Relaxed crystal structures

FrFe2Cl7 (R-3m), relaxed in r2SCAN+U:
{"group": "R-3m", "cell": {"a": 6.545, "c": 27.14}, "sites": [["Fr", "3a", 0, 0, 0], ["Fe", "6c", 0, 0, 0.1664], ["Cl", "3b", 0, 0, 0.5], ["Cl", "18h", 0.1663, 0.8337, 0.7767]]}

FrFe2Cl7 (Aea2), relaxed in r2SCAN+U:
{"group": "Aea2", "cell": {"a": 10.816, "b": 10.749, "c": 10.838}, "sites": [["Fr", "4a", 0, 0, 0.49], ["Cl", "4a", 0, 0, -0.0067], ["Fe", "8b", 0.1276, 0.125, 0.1138], ["Cl", "8b", 0.2349, 0.2349, 0.9828], ["Cl", "8b", 0.0085, 0.2409, 0.2286], ["Cl", "8b", 0.2427, 0.0011, 0.2244]]}

FrFe2Cl7 (P21/m), relaxed in r2SCAN+U:
{"group": "P2_1/m", "cell": {"a": 7.479, "b": 11.668, "c": 6.429, "beta": 87.49}, "sites": [["Fr", "2e", 0.638, 0.25, 0.5598], ["Cl", "2e", 0.1325, 0.25, 0.6209], ["Cl", "2e", 0.9112, 0.25, 0.0525], ["Cl", "2e", 0.3394, 0.25, 0.0639], ["Fe", "4f", 0.138, 0.1122, 0.9096], ["Cl", "4f", 0.1014, 0.0014, 0.2238], ["Cl", "4f", 0.361, 0.0095, 0.7589]]}

FrFe2Cl7 (P2/c), relaxed in r2SCAN+U:
{"group": "P2/c", "cell": {"a": 6.119, "b": 7.83, "c": 11.656, "beta": 101.17}, "sites": [["Fr", "2f", 0.5, 0.6215, 0.25], ["Cl", "2f", 0.5, 0.1009, 0.25], ["Cl", "2e", 0, 0.9197, 0.25], ["Cl", "2e", 0, 0.3288, 0.25], ["Fe", "4g", 0.1345, 0.1274, 0.1205], ["Cl", "4g", 0.7704, 0.1069, -0.0072], ["Cl", "4g", 0.2495, 0.3403, 0.0173]]}

FrFe2Cl7 (C2/m), relaxed in r2SCAN+U:
{"group": "C2/m", "cell": {"a": 13.178, "b": 14.383, "c": 6.121, "beta": 106.83}, "sites": [["Fr", "4i", 0.1599, 0.5, 0.2668], ["Fe", "4g", 0, 0.1263, 0], ["Fe", "4h", 0, 0.2619, 0.5], ["Cl", "4i", 0.1101, 0, 0.2025], ["Cl", "8j", 0.1042, 0.1337, 0.7453], ["Cl", "8j", 0.1119, 0.2377, 0.2516], ["Cl", "8j", 0.1086, 0.3691, 0.7254]]}

FrFe2Cl7 (C2/c), relaxed in r2SCAN+U:
{"group": "C2/c", "cell": {"a": 12.276, "b": 13.243, "c": 9.764, "beta": 130.03}, "sites": [["Fr", "4e", 0, 0.4219, 0.25], ["Cl", "4e", 0, 0.9103, 0.25], ["Fe", "8f", 0.0635, 0.8272, 0.5011], ["Cl", "8f", 0.1232, 0.6708, 0.505], ["Cl", "8f", 0.2377, 0.9174, 0.7268], ["Cl", "8f", 0.8854, 0.8264, 0.5007]]}

FrFe2Cl7 (P-1), relaxed in r2SCAN+U:
{"group": "P-1", "cell": {"a": 14.639, "b": 6.295, "c": 6.811, "alpha": 96.8, "beta": 106.97, "gamma": 90.51}, "sites": [["Fr", "2i", 0.7225, 0.1668, 0.2456], ["Fe", "2i", 0.0616, 0.255, -0.0154], ["Fe", "2i", 0.3527, 0.3161, 0.3454], ["Cl", "2i", 0.9755, 0.099, 0.2021], ["Cl", "2i", 0.081, 0.5925, 0.2099], ["Cl", "2i", 0.2071, 0.1303, 0.2397], ["Cl", "2i", 0.151, 0.3409, 0.7861], ["Cl", "2i", 0.3357, 0.6442, 0.27], ["Cl", "2i", 0.4496, 0.1427, 0.2011], ["Cl", "2i", 0.3954, 0.3247, 0.6826]]}

FrFe2Cl7 (Pnma), relaxed in r2SCAN+U:
{"group": "Pnma", "cell": {"a": 15.085, "b": 7.202, "c": 10.722}, "sites": [["Fr", "4c", 0.2666, 0.75, 0.2309], ["Fe", "4c", 0.0007, 0.25, 0.9896], ["Fe", "4c", 0.1231, 0.25, 0.3462], ["Cl", "8d", 0.1093, -0.0006, -0.0068], ["Cl", "4c", -0.0079, 0.25, 0.7825], ["Cl", "4c", -0.0004, 0.25, 0.2252], ["Cl", "4c", 0.2422, 0.25, 0.2267], ["Cl", "8d", 0.1274, 0.0032, 0.4654]]}

FrFe2Cl7 (P2/c), relaxed in r2SCAN+U:
{"group": "P2/c", "cell": {"a": 7.524, "b": 6.389, "c": 12.149, "beta": 106.85}, "sites": [["Fr", "2f", 0.5, 0.5675, 0.25], ["Cl", "2e", 0, 0.6263, 0.25], ["Cl", "4g", 0.2153, 0.0659, 0.2513], ["Fe", "4g", 0.9103, 0.9124, 0.1109], ["Cl", "4g", 0.8926, 0.2239, -0.0012], ["Cl", "4g", 0.6492, 0.7587, 0.0066]]}

FrFe2Cl7 (Cm), relaxed in r2SCAN+U:
{"group": "Cm", "cell": {"a": 13.2, "b": 15.225, "c": 6.61, "beta": 109.09}, "sites": [["Fr", "4b", 0, 0.2461, 0], ["Fe", "2a", 0.0594, 0, 0.3961], ["Fe", "2a", 0.312, 0, 0.8984], ["Fe", "4b", 0.1836, 0.373, 0.6206], ["Cl", "2a", 0.0165, 0, 0.047], ["Cl", "2a", 0.2453, 0, 0.5262], ["Cl", "2a", 0.486, 0, 0.9747], ["Cl", "2a", 0.741, 0, 0.498], ["Cl", "4b", 0.0039, 0.1206, 0.5039], ["Cl", "4b", 0.0088, 0.3684, 0.5001], ["Cl", "4b", 0.2445, 0.3725, 0.9699], ["Cl", "4b", 0.2522, 0.2651, 0.4903], ["Cl", "4b", 0.2588, 0.1216, 0.0071]]}
